Relaxed surfaces of CoGeO3 (C2/c)

Miller indices refer to the conventional cell with roughly a = 9.7 Å, b = 9.0 Å, c = 5.2 Å, beta = 101.2°. A slab's termination, or an adsorbate's site, needn't be the most stable one. Unless it was free, the lattice is the bulk crystal's, which may come from another functional.

A (110) slab (16 Co, 16 Ge and 48 O atoms), relaxed in r2SCAN:
80
Lattice="5.1573 0 0 1.8588 13.0635 0 0 0 26.7133" pbc="T T F"
O 4.196 5.279 7.016
O 5.125 11.811 7.016
O 4.736 2.341 7.649
O 5.666 8.873 7.649
Co 3.911 0.425 7.656
Co 4.84 6.957 7.656
Ge 4.075 3.921 8.05
Ge 5.005 10.453 8.05
O 1.443 6.416 8.335
O 2.373 12.948 8.335
O 2.352 3.66 8.605
O 3.281 10.192 8.605
Co 1.193 1.7 8.692
Co 2.123 8.231 8.692
O 2.904 0.894 9.292
O 3.833 7.425 9.292
Ge 1.492 5.037 9.389
Ge 2.422 11.568 9.389
O 4.961 4.421 9.592
O 5.89 10.953 9.592
O 5.361 1.781 10.596
O 6.29 8.313 10.596
Ge 3.673 1.21 10.808
Ge 4.603 7.742 10.808
O 2.214 5.382 10.922
O 3.144 11.913 10.922
O 2.786 2.618 11.469
O 3.716 9.15 11.469
Co 3.888 4.56 11.571
Co 4.818 11.091 11.571
Ge 1.102 2.364 12.044
O 4.681 6.47 12.001
Ge 2.031 8.896 12.044
O 5.611 13.002 12.001
O 5.526 3.856 12.492
O 6.455 10.387 12.492
Co 1.287 5.65 12.764
Co 2.216 12.182 12.764
O 1.176 1.052 13.191
O 2.105 7.584 13.191
O 3.052 4.851 13.523
O 3.982 11.382 13.523
Co 2.941 0.253 13.949
Co 3.871 6.784 13.949
O 3.859 2.047 14.221
O 4.789 8.579 14.221
Ge 3.126 3.539 14.669
O 5.633 5.964 14.712
Ge 4.056 10.071 14.669
O 6.563 12.496 14.713
Co 0.34 1.343 15.143
Co 1.269 7.875 15.143
O 1.442 3.285 15.245
O 2.371 9.817 15.245
O 2.013 0.521 15.791
O 2.943 7.053 15.791
Ge 5.712 4.693 15.905
Ge 6.641 11.225 15.905
O 4.024 4.122 16.117
O 4.954 10.653 16.117
O 4.424 1.482 17.121
O 5.354 8.014 17.121
Ge 2.736 0.866 17.324
Ge 3.665 7.398 17.324
O 1.324 5.009 17.421
O 2.253 11.541 17.421
Co 3.035 4.203 18.021
Co 3.964 10.735 18.021
O 1.876 2.243 18.108
O 2.805 8.774 18.108
O 3.714 6.019 18.379
O 4.644 12.55 18.379
Ge 5.31 1.981 18.664
Ge 6.239 8.513 18.664
O 4.649 3.562 19.065
Co 5.474 5.477 19.057
O 5.578 10.093 19.065
Co 6.404 12.009 19.057
O 5.189 0.624 19.698
O 6.119 7.156 19.698

A (010) slab (16 Co, 16 Ge and 48 O atoms), relaxed in r2SCAN:
80
Lattice="5.1573 0 0 1.8588 9.457 0 0 0 31.9554" pbc="T T F"
O 3.688 3.522 7.069
O 5.907 5.935 7.069
Co 2.219 4.728 7.345
Ge 4.601 2.809 8.329
Ge 4.994 6.648 8.329
O 4.834 1.08 8.441
O 4.761 8.377 8.441
O 1.148 3.413 8.582
O 3.289 6.044 8.582
Co 1.289 0 8.652
O 3.761 3.403 9.848
O 5.834 6.054 9.848
Co 3.868 0 9.993
O 2.155 1.143 10.066
Ge 2.055 2.898 10.061
Ge 2.383 6.559 10.061
O 2.282 8.314 10.066
Co 4.797 4.728 11.288
O 1.305 3.631 11.421
O 3.133 5.826 11.421
O 4.79 1.094 11.527
O 4.805 8.363 11.527
Co 1.289 0 11.683
Ge 4.041 1.865 12.873
O 3.968 3.613 12.907
Co 2.219 4.728 12.917
O 5.627 5.843 12.907
Ge 5.554 7.592 12.873
O 2.344 1.307 13.113
O 2.094 8.15 13.113
O 4.922 1.305 14.343
O 4.673 8.152 14.343
O 1.389 3.617 14.541
Co 4.797 4.728 14.53
O 3.048 5.84 14.541
Ge 1.46 1.868 14.579
Ge 2.978 7.589 14.579
Co 3.868 0 15.806
O 2.202 1.109 15.934
O 2.235 8.348 15.934
O 3.884 3.619 16.022
O 5.71 5.838 16.022
Co 2.219 4.728 16.149
Co 1.289 0 17.425
O 4.698 1.111 17.415
Ge 4.627 2.861 17.377
Ge 4.968 6.596 17.377
O 4.897 8.346 17.415
O 1.165 3.423 17.612
O 3.273 6.034 17.612
O 3.743 3.422 18.843
O 5.852 6.035 18.843
Co 3.868 0 19.038
O 2.119 1.115 19.048
O 2.319 8.342 19.048
Ge 2.045 2.864 19.083
Ge 2.392 6.593 19.083
Co 4.797 4.728 20.272
O 1.297 3.635 20.428
O 3.141 5.822 20.428
O 4.782 1.097 20.534
O 4.813 8.36 20.534
Co 1.289 0 20.668
Ge 4.032 1.83 21.894
O 3.932 3.585 21.89
O 5.663 5.872 21.89
Ge 5.563 7.627 21.894
Co 2.219 4.728 21.962
O 2.326 1.325 22.107
O 2.111 8.132 22.107
Co 4.797 4.728 23.304
O 4.938 1.316 23.373
O 4.657 8.141 23.373
O 1.253 3.649 23.514
O 3.185 5.808 23.514
Ge 1.486 1.92 23.626
Ge 2.952 7.537 23.626
Co 3.868 0 24.61
O 2.399 1.206 24.886
O 2.039 8.251 24.886

A (22-1) slab (32 Co, 32 Ge and 96 O atoms), relaxed in r2SCAN with the first 68 atoms held:
160
Lattice="12.686 0 0 -5.8109 11.8467 0 0 0 25.4432" pbc="T T F"
O 3.479 1.811 10.613
Co 0.859 5.649 10.628
O 0.573 7.734 10.613
Co -2.046 11.572 10.628
Ge 8.831 1.81 10.668
Ge 5.925 7.733 10.668
O 5.705 0.137 10.941
O 2.799 6.06 10.941
O 5.198 4.292 11.023
Ge 10.549 4.346 11.031
O 2.292 10.216 11.023
Ge 7.644 10.269 11.031
Co 5.484 2.169 11.07
Co 2.578 8.092 11.07
Co 7.202 4.687 11.448
Co 4.297 10.611 11.448
Ge 2.137 2.51 11.488
O 7.488 2.564 11.495
Ge -0.769 8.433 11.488
O 4.583 8.487 11.495
O 9.887 0.796 11.577
O 6.981 6.719 11.577
Co 11.827 1.207 11.89
Ge 3.856 5.046 11.851
O 9.207 5.045 11.905
Co 8.921 7.131 11.89
Ge 0.95 10.969 11.851
O 6.302 10.968 11.905
O -1.124 3.418 12.195
O -4.03 9.342 12.195
O 1.08 1.452 12.346
O -1.825 7.375 12.346
O 2.843 3.75 12.584
O -0.062 9.673 12.584
O 0.594 5.601 12.859
O -2.311 11.525 12.859
O 5.263 1.976 13.097
O 2.357 7.899 13.097
O 7.467 0.01 13.248
O 4.562 5.933 13.248
O 6.916 4.306 13.538
O 4.011 10.23 13.538
Co 7.202 2.221 13.553
Ge -0.418 4.305 13.592
Co 4.297 8.144 13.553
Ge -3.323 10.229 13.592
O 11.541 0.864 13.948
O 9.142 2.632 13.866
O 8.635 6.788 13.948
O 6.237 8.555 13.866
Ge 4.206 0.918 13.955
Co 8.921 4.664 13.995
Ge 1.301 6.841 13.955
Co 6.016 10.587 13.995
Co 0.859 1.259 14.373
Ge 5.574 5.005 14.413
O -1.76 5.059 14.42
Co -2.046 7.183 14.373
Ge 2.669 10.929 14.413
O -4.665 10.982 14.42
O 0.638 3.291 14.502
O -2.267 9.215 14.502
O 2.864 1.617 14.83
Ge 10.199 1.618 14.776
Co 2.578 3.703 14.815
O -0.041 7.54 14.83
Ge 7.293 7.541 14.776
Co -0.327 9.626 14.815
O 6.439 0.711 7.05
O 3.533 6.633 7.048
O 8.181 3.047 7.227
O 5.276 8.968 7.228
O 10.513 1.209 7.457
O 7.609 7.132 7.456
Co 10.077 3.084 7.742
Co 7.172 9.006 7.742
O 9.837 5.147 7.831
O 6.93 11.07 7.831
O -0.546 3.635 7.978
Ge 2.683 5.501 8.022
O -3.451 9.557 7.976
Ge -0.22 11.427 8.026
O 1.825 1.749 8.122
Ge 7.157 2.023 8.064
O -1.078 7.673 8.124
Ge 4.254 7.941 8.065
Co -1.013 5.587 8.261
Co -3.919 11.508 8.259
O 3.664 4.182 8.438
O 0.762 10.106 8.439
O 4.026 0.074 8.496
Ge 11.37 0.12 8.461
O 1.12 5.997 8.497
Ge 8.465 6.043 8.461
Co 3.68 2.165 8.619
Co 0.779 8.09 8.625
Ge 0.449 2.55 8.888
O 5.708 2.594 8.938
Ge -2.456 8.474 8.888
O 2.807 8.511 8.943
Co 5.557 4.746 9.056
Co 2.652 10.669 9.057
O 8.053 0.962 9.283
O 5.15 6.882 9.283
O 7.425 4.96 9.413
O 4.519 10.885 9.415
O -0.485 1.266 9.711
O -3.39 7.19 9.711
O 9.867 3.096 9.965
O 6.961 9.02 9.965
O -1.03 5.411 10.246
O -3.935 11.331 10.242
O 1.218 3.478 10.284
O -1.688 9.401 10.284
O 4.468 3.94 15.197
O 2.22 5.873 15.159
O 1.562 9.867 15.201
O -0.685 11.797 15.159
O 9.163 0.331 15.478
O 6.256 6.255 15.478
O 6.828 2.161 15.732
O 3.923 8.085 15.732
O 8.699 4.391 16.03
O 5.794 10.313 16.028
O 10.974 2.469 16.16
O 8.071 8.389 16.16
Co -2.12 4.605 16.387
Co -5.025 10.529 16.386
O 0.631 0.841 16.5
O -2.27 6.758 16.506
Ge 5.893 0.878 16.556
Ge 2.989 6.801 16.555
Co 2.659 1.261 16.818
Co -0.242 7.187 16.824
O 2.317 3.354 16.946
O -0.588 9.277 16.948
Ge 7.659 3.308 16.983
O -0.226 5.17 17.005
Ge 4.754 9.231 16.982
O -3.135 11.092 17.004
Co 4.451 3.765 17.182
Co 1.546 9.69 17.184
O 4.515 1.678 17.319
O 1.613 7.603 17.321
Ge 11.869 1.41 17.378
Ge 0.755 3.85 17.421
Ge 8.966 7.328 17.379
Ge -2.153 9.771 17.417
O 3.984 5.717 17.466
O 1.078 11.641 17.468
O 6.286 4.204 17.612
O 3.383 10.128 17.613
Co 8.951 0.345 17.701
Co 6.046 6.267 17.701
O 8.515 2.22 17.987
O 5.611 8.143 17.986
O 10.848 0.384 18.215
O 7.942 6.305 18.216
O -0.095 2.718 18.395
O -3.001 8.64 18.393

A (130) slab (32 Co, 32 Ge and 96 O atoms), relaxed in r2SCAN with the first 106 atoms held:
160
Lattice="5.1573 0 0 0.4192 29.768 0 0 0 30.3538" pbc="T T F"
O 3.285 8.296 11.332
O 3.958 13.043 11.319
O 0.916 23.18 11.332
Co 1.499 16.884 11.451
Co 0.57 11.995 11.678
Co 3.358 26.878 11.678
O 3.169 15.86 11.891
O 2.338 10.931 11.99
O 5.126 25.815 11.99
Ge 4.618 5.192 12.074
O 1.153 5.802 12.124
Ge 2.249 20.076 12.074
O 3.941 20.686 12.124
O 0.706 8.668 12.503
O 3.494 23.552 12.503
O 4.678 3.539 12.637
Ge 2.398 9.278 12.553
O 2.309 18.423 12.637
Ge 5.187 24.162 12.553
O 1.478 13.494 12.736
O 4.267 28.378 12.736
Co 1.289 2.476 12.949
Co 4.078 17.36 12.949
Co 3.148 12.47 13.176
Co 0.779 27.354 13.176
O 3.058 1.427 13.308
O 3.731 6.174 13.296
O 0.689 16.311 13.308
O 1.362 21.058 13.296
O 4.818 11.38 13.408
O 2.449 26.264 13.408
Ge 2.039 5.705 13.688
Ge 4.827 20.589 13.688
Ge 0.749 14.636 13.802
Ge 3.538 29.52 13.802
O 3.128 8.961 14.083
O 0.759 23.845 14.083
O 2.1 4.03 14.183
O 4.214 14.167 14.195
O 4.888 18.914 14.183
O 1.845 29.051 14.195
Co 4.797 7.871 14.314
Co 2.428 22.755 14.314
Co 3.868 2.981 14.541
Co 1.499 17.865 14.541
O 1.31 6.847 14.754
O 4.098 21.731 14.754
O 0.479 1.918 14.853
Ge 0.39 11.063 14.937
O 3.267 16.802 14.853
Ge 3.178 25.947 14.937
O 2.082 11.673 14.987
O 4.871 26.557 14.987
Ge 0.54 0.264 15.417
O 1.635 14.539 15.367
Ge 3.328 15.148 15.417
O 4.424 29.423 15.367
O 0.45 9.41 15.5
O 3.239 24.294 15.5
O 4.777 4.481 15.599
O 2.408 19.365 15.599
Co 2.219 8.346 15.812
Co 5.007 23.23 15.812
Co 1.289 3.457 16.039
Co 4.078 18.341 16.039
O 3.987 7.298 16.171
O 4.661 12.045 16.159
O 1.618 22.182 16.171
O 2.292 26.929 16.159
O 2.959 2.367 16.271
O 0.59 17.251 16.271
Ge 2.968 11.576 16.551
Ge 0.599 26.46 16.551
Ge 4.048 5.622 16.665
Ge 1.679 20.506 16.665
O 4.057 14.832 16.946
O 1.688 29.716 16.946
O 3.029 9.901 17.046
O 0.66 24.785 17.046
O 2.355 5.154 17.058
O 5.144 20.038 17.058
Co 0.57 13.741 17.177
Co 3.358 28.625 17.177
Co 4.797 8.852 17.405
Co 2.428 23.736 17.405
O 2.239 12.717 17.618
O 5.028 27.601 17.618
O 1.409 7.789 17.717
O 4.197 22.673 17.717
Ge 3.688 2.05 17.8
Ge 1.319 16.934 17.8
O 0.223 2.659 17.85
O 3.012 17.543 17.85
O 4.934 5.526 18.23
O 2.565 20.41 18.23
Ge 1.469 6.135 18.28
Ge 4.257 21.019 18.28
O 3.749 0.397 18.363
O 1.38 15.281 18.363
O 3.337 25.236 18.462
Co 3.148 14.217 18.675
Co 0.779 29.101 18.675
Co 5.007 24.212 18.902
O 2.802 3.032 19.022
O 0.433 17.916 19.022
O 2.548 28.052 19.034
O 2.713 16.82 7.07
Co 4.187 15.823 7.695
O 1.881 19.66 7.701
O 0.409 14.498 7.782
Ge 1.896 17.974 8.046
O 5.332 17.471 8.464
Co 2.519 20.881 8.971
Ge 1.316 14.167 9.188
O 3.018 14.804 9.245
O 4.305 20.084 9.302
O 2.714 17.773 9.686
Ge 4.398 18.391 9.705
O 1.517 12.537 9.823
O 3.306 22.622 9.821
O 0.754 7.735 9.899
Co 3.148 11.569 10.263
Co 4.927 21.547 10.418
Co 2.24 6.69 10.524
O 4.775 10.481 10.474
O 0.46 15.158 10.48
O 3.727 5.495 10.633
O 1.487 20.502 10.588
O 2.653 25.507 10.568
Ge 3.907 14.743 10.803
Ge 4.998 8.797 10.884
Ge 2.602 23.808 10.913
O 5.054 17.992 11.26
O 1.452 23.104 19.093
Ge 3.904 17.288 19.441
Ge 1.089 2.531 19.47
Ge 2.599 26.353 19.551
O 2.36 5.833 19.72
Co 3.847 4.637 19.83
O 3.853 15.589 19.786
O 5.019 20.594 19.765
O 1.311 0.847 19.88
Co 1.58 19.55 19.936
O 0.889 25.938 19.874
Co 3.357 29.527 20.09
O 0.175 3.593 20.455
O 3.2 18.474 20.532
O 4.989 28.559 20.531
Ge 2.108 22.705 20.649
O 3.792 23.323 20.667
O 2.201 21.012 21.052
O 3.488 26.291 21.108
Ge 5.19 26.929 21.166
Co 3.988 20.215 21.382
O 1.174 23.625 21.889
Ge 4.61 23.122 22.308
O 0.939 26.598 22.571
O 4.626 21.436 22.652
Co 2.319 25.273 22.658
O 3.794 24.276 23.283
